Relaxed structures: Cmcm Sr2Ta2O7(010) on P42/mnm SnO2(100)

2 cells of Sr2Ta2O7(010) on 3 of SnO2(100), with [001] along [01-1]; the film is strained by +3.0% and −1.5% in the plane and −0.4% along its normal. The learned potential PET-MAD placed the film on the substrate, for up to three pairs of terminations. DFT then relaxed up to 6 Å on each side of the interface, with the rest of the substrate held and the rest of the film rigid, and the same atoms of each slab alone.

The interface (104 O, 24 Sn, 16 Sr and 16 Ta atoms), relaxed in r2SCAN+rVV10:
160
Lattice="3.2048 4.7519 0 -6.4097 4.7519 0 0 0 60.48" pbc="T T F"
O -0.001 1.725 7.299
O -3.206 6.477 7.299
O -0.001 6.477 7.299
Sn -1.603 2.321 8.333
Sn -4.808 7.073 8.333
Sn -1.603 7.073 8.333
O -3.205 3.425 9.193
O 0 3.425 9.193
O -3.205 8.177 9.193
O -4.809 5.725 9.85
O -1.604 5.725 9.85
O 1.601 5.725 9.85
Sn -0.001 0.005 10.735
Sn -3.206 4.757 10.735
Sn -0.001 4.757 10.735
O -4.809 3.822 11.643
O -1.604 3.822 11.643
O 1.601 3.822 11.643
O 0 1.451 12.194
O -3.205 6.203 12.194
O 0 6.203 12.194
Sn -1.602 2.376 13.107
Sn 1.602 2.376 13.107
Sn -1.602 7.128 13.107
O -3.205 3.299 14.031
O 0 3.3 14.031
O -3.205 8.052 14.031
O -4.807 5.676 14.559
O -1.602 5.676 14.559
O 1.602 5.676 14.559
Sn 0 0 15.483
Sn -3.205 4.752 15.483
Sn 0 4.752 15.483
O -4.807 3.828 16.407
O -1.602 3.828 16.407
O 1.602 3.828 16.407
O 0 1.452 16.935
O -3.205 6.204 16.935
O 0 6.204 16.935
Sn -1.602 2.376 17.859
Sn 1.602 2.376 17.859
Sn -1.602 7.128 17.859
O -3.205 3.299 18.782
O 0 3.3 18.782
O -3.205 8.052 18.782
O -4.807 5.676 19.311
O -1.602 5.676 19.311
O 1.602 5.676 19.311
Sn 0 0 20.235
Sn -3.205 4.752 20.235
Sn 0 4.752 20.235
O -4.816 3.813 21.13
O -1.597 3.806 21.128
O 1.611 3.82 21.146
O 0.033 1.436 21.713
O -3.209 6.175 21.745
O -0.006 6.177 21.71
Sn -1.584 2.364 22.6
Sn 1.615 2.4 22.638
Sn -1.607 7.152 22.61
O -3.193 3.398 23.373
O 0.025 3.365 23.482
O -3.211 8.133 23.537
O 1.625 5.775 24.129
O -1.586 5.875 24.198
O -4.798 5.84 24.263
Sn -3.178 4.664 24.922
Sn 0 4.727 24.995
Sn -3.172 9.466 25.109
O -1.6 3.854 25.771
O -4.731 3.813 25.869
O 1.578 4.266 26.15
O -5.719 5.441 27.896
O -0.837 5.25 28.065
O -2.223 2.686 28.153
O -3.77 7.489 28.181
Sr -1.415 7.722 28.251
Sr 1.595 5.07 28.624
Ta -1.55 4.001 29.214
Ta -4.776 6.368 29.189
O -3.343 4.946 29.486
O 0.185 3.007 29.565
O -5.722 5.186 30.809
O -2.258 2.754 30.922
O -0.9 5.218 30.9
O -3.97 7.394 30.96
Sr 0.035 2.787 32.145
Sr -3.199 5.135 32.127
Ta 0.023 6.357 32.115
Ta -3.194 8.705 32.105
O 1.568 5.091 32.293
O -1.537 7.617 32.3
O -2.394 2.786 33.599
O -5.599 5.162 33.599
O -0.787 5.161 33.599
O -3.992 7.537 33.599
O 0.011 2.785 34.878
O -3.194 5.161 34.878
Ta -1.591 3.974 35.088
Sr 1.613 5.162 35.05
Ta -4.796 6.35 35.088
Sr -1.592 7.538 35.05
O -2.409 2.746 36.295
O -5.614 5.122 36.295
O -0.771 5.201 36.294
O -3.976 7.577 36.294
O 1.614 5.164 37.65
O -1.59 7.54 37.65
Ta 0.011 6.352 37.932
Ta -3.194 8.728 37.932
O -2.441 2.737 39.201
O -5.646 5.113 39.201
O -0.743 5.215 39.199
O -3.947 7.591 39.199
Sr 0.011 2.788 39.36
Sr -3.194 5.164 39.36
Sr 0.011 6.35 41.376
Sr -3.194 8.726 41.376
O -0.741 1.65 41.536
O 0.765 3.924 41.538
O -3.946 4.026 41.536
O -2.44 6.3 41.538
Ta 0.011 2.786 42.805
Ta -3.194 5.162 42.805
O -1.59 3.976 43.087
O -4.795 6.352 43.087
O -0.769 1.637 44.443
O 0.795 3.934 44.443
O -3.974 4.013 44.443
O -2.41 6.31 44.443
Ta 1.614 5.162 45.648
Ta -1.591 7.538 45.648
Sr -1.591 3.974 45.687
Sr -4.796 6.35 45.687
O 0.012 6.35 45.858
O -3.193 8.726 45.858
O -0.791 1.598 47.139
O -3.996 3.974 47.139
O 0.815 3.973 47.139
O -2.39 6.349 47.139
O -1.592 3.973 48.418
O -4.796 6.349 48.418
Ta 0.016 2.786 48.62
Ta -3.188 5.162 48.62
Sr 0.016 6.353 48.615
Sr -3.189 8.729 48.615
O -0.801 1.587 49.849
O -4.006 3.963 49.849
O 0.829 3.994 49.84
O -2.376 6.37 49.84
O 0.012 6.353 51.21
O -3.193 8.729 51.21
Ta 1.614 5.161 51.563
Ta -1.591 7.537 51.563
Sr -1.597 3.972 52.174
Sr -4.802 6.348 52.174
O -0.777 1.605 52.675
O -3.982 3.98 52.675
O 0.792 3.959 52.661
O -2.413 6.335 52.661

The strained slab of Cmcm Sr2Ta2O7(010) alone (56 O, 16 Sr and 16 Ta atoms), relaxed in r2SCAN+rVV10:
88
Lattice="3.2048 4.7519 0 -6.4097 4.7519 0 0 0 38.4" pbc="T T F"
O -0.803 5.029 6.853
O -3.962 7.373 6.852
O -2.384 2.617 7.037
O -5.622 5.019 7.034
Sr 1.58 4.94 7.323
Sr -1.598 7.354 7.412
Ta -1.557 3.877 8.058
Ta -4.763 6.254 8.058
O 0.132 2.817 8.405
O -3.128 5.114 8.411
O -0.689 5.242 9.69
O -3.842 7.577 9.691
O -2.212 2.869 9.844
O -5.45 5.266 9.843
Sr 0.133 2.788 11.002
Sr -3.078 5.16 11.001
Ta 0.122 6.359 10.985
Ta -3.083 8.734 10.985
O 1.707 5.154 11.167
O -1.474 7.564 11.174
O -2.281 2.808 12.472
O -5.486 5.184 12.472
O -0.674 5.183 12.472
O -3.879 7.559 12.472
O 0.124 2.807 13.751
O -3.081 5.183 13.751
Sr 1.726 5.184 13.923
Sr -1.478 7.56 13.923
Ta -1.478 3.996 13.961
Ta -4.683 6.372 13.961
O -2.296 2.768 15.168
O -5.5 5.144 15.168
O -0.658 5.223 15.167
O -3.863 7.599 15.167
O 1.728 5.186 16.523
O -1.477 7.562 16.523
Ta 0.124 6.374 16.805
Ta -3.081 8.75 16.805
O -2.328 2.759 18.073
O -5.533 5.135 18.073
O -0.629 5.237 18.072
O -3.834 7.612 18.072
Sr 0.124 2.81 18.233
Sr -3.081 5.186 18.233
Sr 0.124 6.372 20.249
Sr -3.081 8.748 20.249
O -0.628 1.671 20.409
O 0.878 3.946 20.411
O -3.833 4.047 20.409
O -2.327 6.322 20.411
Ta 0.124 2.808 21.678
Ta -3.081 5.184 21.678
O -1.477 3.997 21.96
O -4.682 6.373 21.96
O -0.656 1.659 23.316
O -3.861 4.035 23.316
O 0.908 3.956 23.316
O -2.297 6.332 23.316
Ta 1.727 5.184 24.521
Ta -1.478 7.56 24.521
Sr -1.478 3.996 24.56
Sr -4.683 6.372 24.56
O 0.125 6.372 24.731
O -3.08 8.748 24.731
O -0.678 1.62 26.012
O -3.883 3.996 26.012
O 0.928 3.995 26.012
O -2.276 6.37 26.012
O -1.478 3.995 27.291
O -4.683 6.371 27.291
Ta 0.129 2.807 27.493
Ta -3.075 5.183 27.493
Sr 0.129 6.374 27.488
Sr -3.076 8.75 27.488
O -0.688 1.609 28.722
O -3.893 3.985 28.722
O 0.942 4.016 28.713
O -2.263 6.392 28.713
O 0.125 6.375 30.083
O -3.08 8.751 30.083
Ta 1.727 5.183 30.435
Ta -1.478 7.559 30.435
Sr -1.484 3.994 31.047
Sr -4.689 6.37 31.047
O -0.664 1.626 31.548
O -3.869 4.002 31.548
O 0.905 3.98 31.534
O -2.3 6.356 31.534
